Relaxed surfaces of Pb24GeTi7O40 (P1)

Miller indices refer to the conventional cell with roughly a = 12.0 Å, b = 12.0 Å, c = 11.3 Å, alpha = 118.1°, beta = 114.4°, gamma = 78.8°. A slab's termination, or an adsorbate's site, needn't be the most stable one. Unless it was free, the lattice is the bulk crystal's, which may come from another functional.

A (100) slab (1 Ge, 40 O, 24 Pb and 7 Ti atoms), relaxed in r2SCAN with the first 24 atoms held:
72
Lattice="11.2724 0 0 -5.6264 10.5546 0 0 0 25.4784" pbc="T T F"
O -0.653 3.711 10.948
O 2.232 3.593 11.007
O 4.99 3.726 10.96
O 7.857 3.581 11.062
O 0.057 8.53 11.66
O 5.698 8.532 11.654
O -2.772 10.025 11.968
O 2.86 10.037 11.977
Pb -4.909 10.484 12.63
Pb 0.718 10.491 12.638
Pb 3.512 2.793 12.694
Pb 9.172 2.792 12.715
Pb -2.153 8.065 12.788
Pb 3.48 8.075 12.794
Pb 0.652 5.225 12.869
Pb 6.286 5.196 12.894
O -1.488 4.762 13.511
O 4.132 4.752 13.518
O 1.3 3.258 13.833
O 6.93 3.241 13.899
O -0.885 8.856 14.485
O 4.753 8.858 14.484
O -3.642 9.019 14.514
O 1.991 9.028 14.52
Pb 3.265 7.748 7.579
Pb -2.368 7.754 7.574
Pb 0.32 5.298 7.677
Pb 5.97 5.3 7.681
O 3.761 5.648 8.203
O -1.885 5.65 8.199
O 0.698 3.324 8.445
O 6.364 3.335 8.465
O -0.749 8.564 8.76
O 4.889 8.556 8.756
O -3.517 8.676 9.326
O 2.12 8.667 9.338
O 0.676 6.237 9.729
O 6.331 6.239 9.729
Pb 3.022 0.121 9.878
Pb 8.647 0.12 9.883
Ti 0.492 8.025 9.926
Ti 6.133 8.027 9.922
Ti 0.758 2.862 10.156
Ti 6.396 2.865 10.174
Pb -2.141 5.434 10.402
Pb 3.502 5.445 10.404
O 0.914 1.052 10.453
O 6.539 1.053 10.455
O 0.48 6.343 15.033
O 6.113 6.338 15.027
Pb 3.479 0.167 15.078
Pb 9.103 0.18 15.088
Ti 0.605 8.153 15.328
Ti 6.239 8.15 15.324
Ti 0.916 2.782 15.58
Ge 6.567 2.755 15.565
Pb -1.672 5.4 15.613
Pb 4.02 5.351 15.628
O 6.433 1 15.711
O 0.735 0.997 15.78
O 4.976 3.333 16.104
O -0.689 3.442 16.211
O 7.79 3.402 16.634
O 2.233 3.322 16.674
O 6.314 8.619 17.034
O 0.681 8.654 17.032
O 3.261 0.364 17.289
O 8.896 0.401 17.298
Pb 1.048 0.029 17.819
Pb 6.686 0.07 17.793
Pb 3.801 2.448 17.889
Pb 9.33 2.526 17.891

A (100) slab (1 Ge, 40 O, 24 Pb and 7 Ti atoms), relaxed in r2SCAN with the first 24 atoms held:
72
Lattice="11.2724 0 0 -5.6264 10.5546 0 0 0 25.4959" pbc="T T F"
O 1.916 3.567 10.947
O 7.573 3.566 10.994
O -0.901 3.686 10.955
O 4.675 3.732 10.969
O -0.277 8.536 11.654
O 5.365 8.554 11.651
O -3.121 10.044 11.962
O 2.525 10.027 11.966
Pb -5.25 10.512 12.624
Pb 0.389 10.486 12.625
Pb 3.164 2.771 12.674
Pb 8.836 2.764 12.691
Pb 0.317 5.206 12.846
Pb -2.502 8.081 12.781
Pb 3.155 8.073 12.789
Pb 5.936 5.197 12.853
O -1.819 4.735 13.483
O 3.796 4.727 13.506
O 0.972 3.247 13.816
O 6.634 3.26 13.843
O -1.226 8.864 14.48
O 4.416 8.885 14.478
O -3.983 9.02 14.507
O 1.656 8.997 14.52
Pb -2.702 7.75 7.58
Pb 2.937 7.761 7.567
Pb 0.01 5.239 7.707
Pb 5.649 5.304 7.673
O -2.214 5.647 8.196
O 3.439 5.663 8.186
O 0.391 3.268 8.48
O 6 3.329 8.452
O -1.089 8.562 8.766
O 4.548 8.57 8.763
O -3.862 8.721 9.317
O 1.78 8.678 9.321
O 0.361 6.239 9.73
O 6.021 6.257 9.715
Pb 8.321 0.123 9.874
Pb 2.693 0.158 9.871
Ti 0.162 8.028 9.922
Ti 5.804 8.042 9.918
Ge 0.458 2.876 10.165
Ti 6.071 2.866 10.162
Pb -2.43 5.417 10.394
Pb 3.159 5.439 10.379
O 0.594 1.14 10.463
O 6.205 1.054 10.452
O 0.097 6.328 15.035
O 5.732 6.343 15.014
Pb 3.153 0.171 15.085
Pb 8.764 0.167 15.092
Ti 0.255 8.14 15.325
Ti 5.895 8.152 15.314
Ti 0.528 2.752 15.553
Ti 6.171 2.753 15.569
Pb -2.008 5.392 15.573
Pb 3.625 5.395 15.589
O 0.343 0.967 15.757
O 5.974 0.965 15.765
O -1.102 3.393 16.137
O 4.543 3.401 16.152
O 1.77 3.294 16.717
O 7.402 3.281 16.751
O 0.326 8.607 17.034
O 5.975 8.606 17.027
O 2.903 0.379 17.287
O 8.534 0.371 17.297
Pb 0.697 0.022 17.807
Pb 6.326 0.022 17.817
Pb 3.389 2.485 17.905
Pb 9.038 2.475 17.909

A (110) slab (2 Ge, 80 O, 48 Pb and 14 Ti atoms), relaxed in r2SCAN with the first 62 atoms held:
144
Lattice="11.2724 0 0 0.6887 15.1526 0 0 0 29.9343" pbc="T T F"
O 1.641 7.375 11.632
O 7.303 7.404 11.641
O 7.611 0.641 11.763
O 1.971 0.651 11.76
O 4.733 0.507 11.857
O 10.368 0.507 11.859
Ti 0.567 0.611 12.936
Ti 6.2 0.612 12.934
O 3.174 3.427 13.036
O 8.82 3.418 13.05
Ti 1.448 8.395 13.146
O 11.289 9.537 13.085
O 5.659 9.556 13.083
Pb 1.046 4.229 13.161
Pb 6.684 4.211 13.18
Ti 7.085 8.41 13.158
O 2.901 9.497 13.211
O 8.526 9.528 13.257
Pb 1.321 11.97 13.338
Pb 6.956 11.968 13.375
O 0.388 2.166 13.888
O 6.019 2.156 13.902
O 1.3 14.298 13.979
O 6.932 14.301 13.983
O 4.801 12.105 14.129
O 10.454 12.108 14.117
O 1.428 7.396 14.64
O 7.046 7.401 14.647
Pb 3.716 6.264 14.92
Pb 9.333 6.266 14.924
Pb 3.794 2.647 15.014
Pb 9.45 2.647 15.025
Pb 4.181 10.149 14.96
Pb 9.841 10.165 14.975
Pb 10.246 14.043 15.134
Pb 4.658 14.037 15.157
O 1.969 11.291 15.42
O 2.312 4.54 15.543
O 7.599 11.326 15.478
O 5.069 4.412 15.636
O 10.711 4.425 15.62
O 7.951 4.533 15.569
Ti 0.899 4.51 16.713
Ti 6.53 4.507 16.728
O 3.523 7.313 16.837
O 9.155 7.329 16.835
Ti 1.801 12.304 16.935
Ge 7.453 12.307 16.941
O 6.083 13.428 16.894
O 11.659 13.47 16.871
Pb 1.387 8.109 16.969
Pb 7.013 8.119 16.97
O 8.9 13.339 16.974
O 3.285 13.372 17.008
Pb 0.959 0.689 17.133
Pb 6.612 0.691 17.122
O 0.91 3.04 17.749
O 0.721 6.049 17.69
O 6.352 6.051 17.695
O 6.536 3.045 17.779
O 4.476 0.819 17.903
O 10.092 0.83 17.925
Pb 3.38 5.061 7.496
Pb 9.511 13.127 7.545
Pb 9.151 4.974 7.624
Pb 4 13.331 7.566
O 2.133 12.187 7.805
O 7.604 3.427 8.042
O 1.818 3.577 7.996
O 7.576 12.198 7.965
Pb 3.399 9.803 8.303
O 4.817 11.492 8.725
O 10.645 11.598 8.685
O 4.973 4.871 8.983
O 10.751 5.064 9.209
Ti 1.042 11.873 9.214
Ti 6.699 4.322 9.313
O 7.904 5.791 9.342
O 9.253 14.438 9.319
O 3.615 14.539 9.324
Ge 1.088 4.367 9.38
O 2.229 5.819 9.356
Ti 6.57 11.81 9.357
Pb 0.735 7.976 9.603
Pb 6.734 8.237 9.598
Pb 6.552 0.204 9.678
Pb 0.886 0.295 9.689
O 1.802 10.264 9.854
O 4.377 8.474 10.083
O 7.104 10.351 10.308
O 0.939 13.342 10.325
O 6.431 13.325 10.376
O 9.994 8.127 10.496
O 1.187 3.41 10.82
O 6.788 3.423 10.848
Pb 3.705 6.453 11.034
Pb 3.468 2.444 11.118
Pb 9.064 2.397 11.138
Pb 9.262 6.16 11.234
Pb 9.935 13.785 11.342
Pb 9.733 10.147 11.441
Pb 4.197 13.863 11.402
Pb 4.207 10.326 11.569
O 7.39 11.341 18.39
O 1.688 11.416 18.468
Pb 9.634 10.046 18.698
Pb 9.709 6.385 18.807
Pb 4.003 10.068 18.885
Pb 4.595 14.037 18.909
Pb 10.132 14.038 18.859
Pb 3.674 2.588 19.024
Pb 4.122 6.584 19.013
O 7.457 0.184 19.067
O 1.955 0.356 19.051
O 8.185 8.245 19.105
O 10.953 8.166 19.181
Pb 10.159 2.613 19.253
O 2.513 8.307 19.436
O 5.376 8.309 19.733
Pb 7.082 3.895 20.279
Ti 0.984 7.88 20.445
Ti 7.018 7.847 20.518
O 3.823 11.248 20.616
O 10.858 0.956 20.733
O 5.016 3.35 20.724
O 9.37 10.875 20.678
Ti 6.924 0.152 20.831
Ti 1.395 0.51 20.784
O 6.98 6.088 20.769
Pb 7.225 11.641 20.78
O 0.917 6.119 20.876
Pb 1.82 11.855 20.93
O 5.127 0.403 20.957
O 2.422 1.976 21.329
O 8.075 13.655 21.298
O 2.377 14.084 21.453
O 7.826 1.552 21.646
O 10.423 3.552 21.698
O 0.446 8.962 21.738
O 7.736 8.787 21.859
Pb 1.033 4.406 22.191
Pb 4.45 1.967 22.35
Pb 9.71 9.714 22.515
Pb 9.788 1.661 22.633

A (1-10) slab (2 Ge, 80 O, 48 Pb and 14 Ti atoms), relaxed in r2SCAN with the first 62 atoms held:
144
Lattice="11.2724 0 0 -0.6691 15.1473 0 0 0 29.9718" pbc="T T F"
O 7.482 11.436 12.063
O 1.836 11.45 12.072
O 5.386 13.626 12.213
O -0.229 13.675 12.217
O 0.615 1.426 12.323
O 6.257 1.485 12.29
Pb -0.292 11.302 12.87
Pb 5.346 11.283 12.851
Pb -0.029 3.509 13.026
Pb 5.61 3.547 13.029
Ti 5.192 7.728 13.043
Ti 10.833 7.744 13.047
O 3.731 8.822 12.98
O 9.373 8.838 12.994
O 3.47 2.764 13.145
O 9.089 2.752 13.142
O 0.974 8.911 13.111
O 6.613 8.886 13.103
Ge -0.2 15.082 13.261
Ti 5.42 15.088 13.258
O 1.247 15.019 14.291
O 6.904 14.984 14.323
O 4.006 15.118 14.425
O 9.702 15.096 14.383
O 5.014 6.716 14.558
O 10.655 6.722 14.556
Pb 2.378 9.484 14.852
Pb 7.994 9.48 14.854
Pb 2.495 13.225 14.923
Pb 8.167 13.209 14.93
Pb 3.262 1.691 15.049
Pb 8.947 1.667 15.043
Pb 2.804 5.583 15.01
Pb 8.438 5.586 15.021
O -0.052 2.833 15.341
O 5.588 2.838 15.337
O 2.185 7.537 15.845
O 7.817 7.539 15.861
O 0.09 9.73 15.992
O 5.707 9.724 15.997
O 0.302 12.737 16.06
O 5.965 12.728 16.088
Pb 0.048 7.382 16.636
Pb 5.675 7.381 16.647
Ti -0.095 3.839 16.834
Ti 5.544 3.837 16.833
O 4.072 4.916 16.76
O 9.71 4.918 16.761
Pb -0.352 14.798 16.79
Pb 5.267 14.787 16.788
O 1.315 5.009 16.897
O 6.948 5.011 16.908
O 3.127 13.991 16.906
O 8.784 14.013 16.895
Ti 0.109 11.195 17.034
Ti 5.747 11.182 17.05
O 1.563 11.097 18.134
O 7.188 11.05 18.164
O 4.321 11.224 18.197
O 9.951 11.222 18.178
O 10.996 2.826 18.349
O 5.365 2.84 18.36
Pb 2.165 12.6 7.369
Pb 8.391 5.231 7.571
Pb 7.519 12.177 7.598
Pb -0.509 15.027 7.945
O 9.487 11.172 7.989
O 6.464 4.501 8.252
O 4.109 12.378 8.432
O 1.527 14.408 8.432
O -0.019 4.843 8.465
O 3.939 9.282 8.67
O 6.563 10.618 8.795
O 0.078 1.801 8.995
Pb 4.614 7.175 9.041
Ti 4.802 10.787 9.116
O 6.186 1.655 9.232
Pb 0.234 6.923 9.216
O 1.092 11.722 9.175
O 8.85 6.343 9.3
Ti 10.505 11.729 9.312
O 7.018 13.575 9.348
Ti 5.971 3.374 9.584
Ti 0.126 3.472 9.608
O 2.574 6.524 9.636
O 10.016 13.461 9.551
Pb 5.048 14.492 9.666
O 4.403 3.736 10.582
O 1.586 3.655 10.724
O 10.021 3.748 10.817
Pb 1.789 13.325 10.765
O 7.259 3.731 10.859
O 4.482 10.805 10.919
O 10.067 10.86 10.875
Pb 2.91 1.911 11.089
Pb 8.524 1.915 11.107
Pb 2.447 9.533 11.115
Pb 8.066 9.563 11.055
Pb 8.229 13.455 11.192
Pb 8.635 5.597 11.277
Pb 2.962 5.407 11.431
O -0.269 6.748 11.542
O 5.134 6.88 11.456
Pb 2.786 5.771 18.409
Pb 8.537 5.588 18.574
Pb 8.359 9.202 18.619
Pb 2.777 9.293 18.575
Pb 9.045 1.596 18.807
Pb 2.836 13.03 18.833
Pb 8.525 12.996 18.812
Pb 3.311 1.911 18.985
O -0.487 13.982 19.135
O 5.118 14.017 19.143
O 8.272 3.556 19.522
O 6.003 8.73 19.645
O 0.54 8.776 19.635
O -0.092 5.798 19.664
O 2.651 3.938 19.895
O 5.187 5.832 20.077
Pb -0.268 10.81 20.296
Pb 5.419 10.872 20.267
Pb 6.243 3.492 20.373
Pb 0.312 3.69 20.388
O 10.463 1.254 20.649
Ti 0.399 7.254 20.641
O 8.993 9.878 20.643
O 3.365 9.99 20.643
Ti 5.274 14.955 20.646
O 4.803 1.34 20.679
Ge 5.941 7.333 20.729
Ti -0.329 14.9 20.658
O 2.084 0.285 20.937
O 7.672 0.374 20.898
O 7.589 6.985 21.165
O 2.144 6.962 21.307
Pb 3.636 5.339 21.715
O 10.603 7.592 21.999
O 10.082 14.045 21.978
O 4.453 14.096 21.989
O 4.861 7.561 22.121
Pb 9.25 0.483 22.429
Pb 8.663 8.52 22.373
Pb 3.035 8.794 22.404
Pb 3.605 0.488 22.48
